Relaxed structures: I4/mmm Gd2BiO2(103) on F-43m ZnS(110)

3 cells of Gd2BiO2(103) on 5 of ZnS(110), with [31-1] along [1-11]; the film is strained by +2.9% and −4.6% in the plane and +1.3% along its normal. The learned potential PET-MAD placed the film on the substrate, for up to three pairs of terminations. DFT then relaxed up to 6 Å on each side of the interface, with the rest of the substrate held and the rest of the film rigid, and the same atoms of each slab alone.

The interface (12 Bi, 24 Gd, 24 O, 50 S and 50 Zn atoms), relaxed in r2SCAN+rVV10:
160
Lattice="-7.595 5.3705 0 -3.7975 -10.7409 0 0 0 43.2" pbc="T T F"
S -7.597 -6.62 6.846
S -3.799 -6.62 6.846
S -7.597 -1.25 6.846
S -3.799 -1.25 6.846
S -7.597 4.121 6.846
Zn -5.699 -7.673 7.411
Zn -9.497 -2.303 7.411
Zn -5.699 -2.303 7.411
Zn -1.902 -2.303 7.411
Zn -5.699 3.068 7.411
Zn -7.593 -5.374 8.786
Zn -3.796 -5.375 8.786
Zn -7.593 -0.004 8.786
Zn -3.796 -0.004 8.786
Zn -7.593 5.366 8.786
S -5.695 -9.398 8.888
S -9.493 -4.027 8.888
S -5.695 -4.027 8.888
S -1.898 -4.027 8.888
S -5.695 1.343 8.888
S -7.594 -6.694 10.745
S -3.796 -6.694 10.745
S -7.594 -1.324 10.745
S -3.796 -1.323 10.745
S -7.594 4.047 10.745
Zn -5.695 -8.045 10.794
Zn -9.493 -2.675 10.794
Zn -5.695 -2.675 10.794
Zn -1.898 -2.675 10.794
Zn -5.695 2.696 10.794
Zn -7.595 -5.37 12.665
Zn -3.797 -5.37 12.665
S -9.494 -4.028 12.665
S -5.696 -4.028 12.665
S -1.899 -4.028 12.665
Zn -7.595 0 12.665
Zn -3.797 0 12.665
Zn 0 0 12.665
S -5.696 1.343 12.665
S -1.899 1.343 12.665
Zn -5.696 -8.056 14.563
S -7.595 -6.713 14.563
S -3.797 -6.713 14.563
Zn -9.494 -2.685 14.563
Zn -5.696 -2.685 14.563
Zn -1.899 -2.685 14.563
S -7.595 -1.343 14.563
S -3.797 -1.343 14.563
Zn -5.696 2.685 14.563
S -7.595 4.028 14.563
Zn -7.595 -5.37 16.462
Zn -3.797 -5.37 16.462
S -9.494 -4.028 16.462
S -5.696 -4.028 16.462
S -1.899 -4.028 16.462
Zn -7.595 0 16.462
Zn -3.797 0 16.462
Zn 0 0 16.462
S -5.696 1.343 16.462
S -1.899 1.343 16.462
Zn -5.696 -8.056 18.361
S -7.595 -6.713 18.361
S -3.797 -6.713 18.361
Zn -9.494 -2.685 18.361
Zn -5.696 -2.685 18.361
Zn -1.899 -2.685 18.361
S -7.595 -1.343 18.361
S -3.797 -1.343 18.361
Zn -5.696 2.685 18.361
S -7.595 4.028 18.361
Zn -7.619 -5.348 20.249
Zn -3.743 -5.34 20.228
S -5.675 -4.07 20.239
S -9.528 -4.044 20.226
Zn -3.844 -0.019 20.239
S -1.949 1.331 20.249
S -1.837 -4.013 20.255
Zn -7.541 -0.004 20.266
Zn -0.032 -0.018 20.312
S -5.692 1.406 20.316
Zn -5.844 -7.896 22.011
S -3.829 -6.781 22.036
Zn -9.468 -2.667 22.085
S -7.482 -1.483 22.059
S -3.768 -1.506 22.109
S -7.693 -6.544 22.234
Zn -5.672 -2.899 22.242
Zn -1.759 -2.702 22.211
Zn -5.747 2.794 22.257
S -7.622 4.191 22.374
Zn -3.868 0.322 23.355
S -1.717 -4.341 23.8
Zn -3.688 -5.508 23.91
S -5.94 -9.135 23.96
Zn -7.385 -0.287 24.022
Zn -3.899 -10.186 24.055
S -9.491 -3.719 24.109
S -5.701 1.329 24.051
S -5.59 -4.153 24.229
Zn -7.742 -5.308 24.286
O -3.389 -6.166 25.797
O -4.26 -9.899 26.129
O -2.013 -2.361 26.113
Gd -1.931 -4.505 26.502
Bi -7.257 -1.637 26.466
Gd -2.93 -8.188 26.661
Bi -8.522 -6.171 26.801
Gd -5.315 -5.436 26.794
Gd -2.598 1.773 26.825
Gd -3.991 -1.779 26.86
Gd -0.522 -1.12 27.048
Bi -6.373 1.309 27.119
O -4.951 -7.522 27.526
O -3.866 -3.889 27.496
O -2.544 -0.263 27.634
O -5.645 -5.22 29.013
O -4.379 -1.643 29.049
O -3.086 1.952 29.065
Bi -9.758 -1.701 29.74
Bi -8.424 2.05 29.738
Gd -5.438 -7.296 29.799
Bi -10.97 -4.833 29.826
Gd -7.655 -4.488 29.799
Gd -4.202 -3.732 29.787
Gd -6.382 -0.882 29.82
Gd -5.067 2.704 29.826
Gd -2.932 -0.122 29.857
O -6.192 -2.982 30.538
O -7.429 -6.537 30.591
O -4.918 0.609 30.582
O -8.105 -4.257 32.034
O -6.84 -0.676 32.034
O -5.574 2.904 32.034
Gd -10.073 -3.511 32.742
Gd -8.807 0.07 32.742
Gd -7.541 3.65 32.742
Gd -7.929 -6.337 32.79
Gd -6.663 -2.757 32.79
Gd -5.398 0.824 32.79
Bi -4.594 -5.79 32.87
Bi -3.328 -2.209 32.87
Bi -2.063 1.371 32.87
O -9.92 -5.582 33.502
O -8.655 -2.002 33.502
O -7.389 1.579 33.502
O -10.443 -3.359 34.979
O -9.177 0.221 34.979
O -7.911 3.801 34.979
Gd -10.277 -5.432 35.647
Gd -9.011 -1.851 35.647
Gd -7.745 1.729 35.647
Gd -4.76 -8.052 35.812
Bi -6.845 -4.703 35.774
Gd -3.495 -4.472 35.812
Bi -5.579 -1.123 35.774
Gd -2.229 -0.892 35.812
Bi -4.313 2.458 35.774
O -4.621 -10.108 36.531
O -3.355 -6.528 36.531
O -2.089 -2.948 36.531

The strained slab of I4/mmm Gd2BiO2(103) alone (12 Bi, 24 Gd and 24 O atoms), relaxed in r2SCAN+rVV10:
60
Lattice="-7.595 5.3705 0 -3.7975 -10.7409 0 0 0 24" pbc="T T F"
O -4.507 -9.73 6.712
O -3.259 -6.138 6.71
O -1.989 -2.568 6.712
Gd -3.076 -8.206 7.427
Bi -8.602 -6.267 7.404
Gd -1.81 -4.633 7.431
Gd -0.54 -1.058 7.431
Bi -6.031 1.08 7.424
Bi -7.323 -2.527 7.471
Gd -5.235 -5.425 7.591
Gd -3.959 -1.847 7.601
Gd -2.682 1.724 7.595
O -5.016 -7.511 8.295
O -3.753 -3.938 8.302
O -2.478 -0.362 8.307
O -5.596 -5.268 9.77
O -4.322 -1.69 9.78
O -3.058 1.887 9.776
Gd -5.439 -7.342 10.539
Bi -10.96 -5.013 10.453
Gd -7.616 -4.492 10.459
Gd -4.165 -3.764 10.544
Bi -9.716 -1.519 10.47
Gd -6.348 -0.922 10.46
Gd -2.894 -0.182 10.549
Bi -8.438 2.096 10.463
Gd -5.084 2.658 10.456
O -7.431 -6.582 11.255
O -6.155 -3.004 11.265
O -4.89 0.575 11.26
O -8.069 -4.283 12.705
O -6.803 -0.703 12.705
O -5.538 2.877 12.705
Gd -10.037 -3.537 13.413
Gd -8.771 0.043 13.413
Gd -7.505 3.623 13.413
Gd -7.893 -6.364 13.46
Bi -4.558 -5.816 13.541
Gd -6.628 -2.783 13.46
Bi -3.292 -2.236 13.541
Gd -5.362 0.797 13.46
Bi -2.027 1.344 13.541
O -9.884 -5.609 14.172
O -8.619 -2.028 14.172
O -7.353 1.552 14.172
O -10.407 -3.386 15.649
O -9.141 0.194 15.649
O -7.875 3.775 15.649
Gd -10.241 -5.458 16.317
Gd -8.975 -1.878 16.317
Gd -7.709 1.702 16.317
Bi -6.809 -4.73 16.445
Bi -5.543 -1.149 16.445
Bi -4.277 2.431 16.445
Gd -4.724 -8.079 16.483
Gd -3.459 -4.499 16.483
Gd -2.193 -0.918 16.483
O -4.585 -10.135 17.202
O -3.319 -6.555 17.202
O -2.053 -2.974 17.202
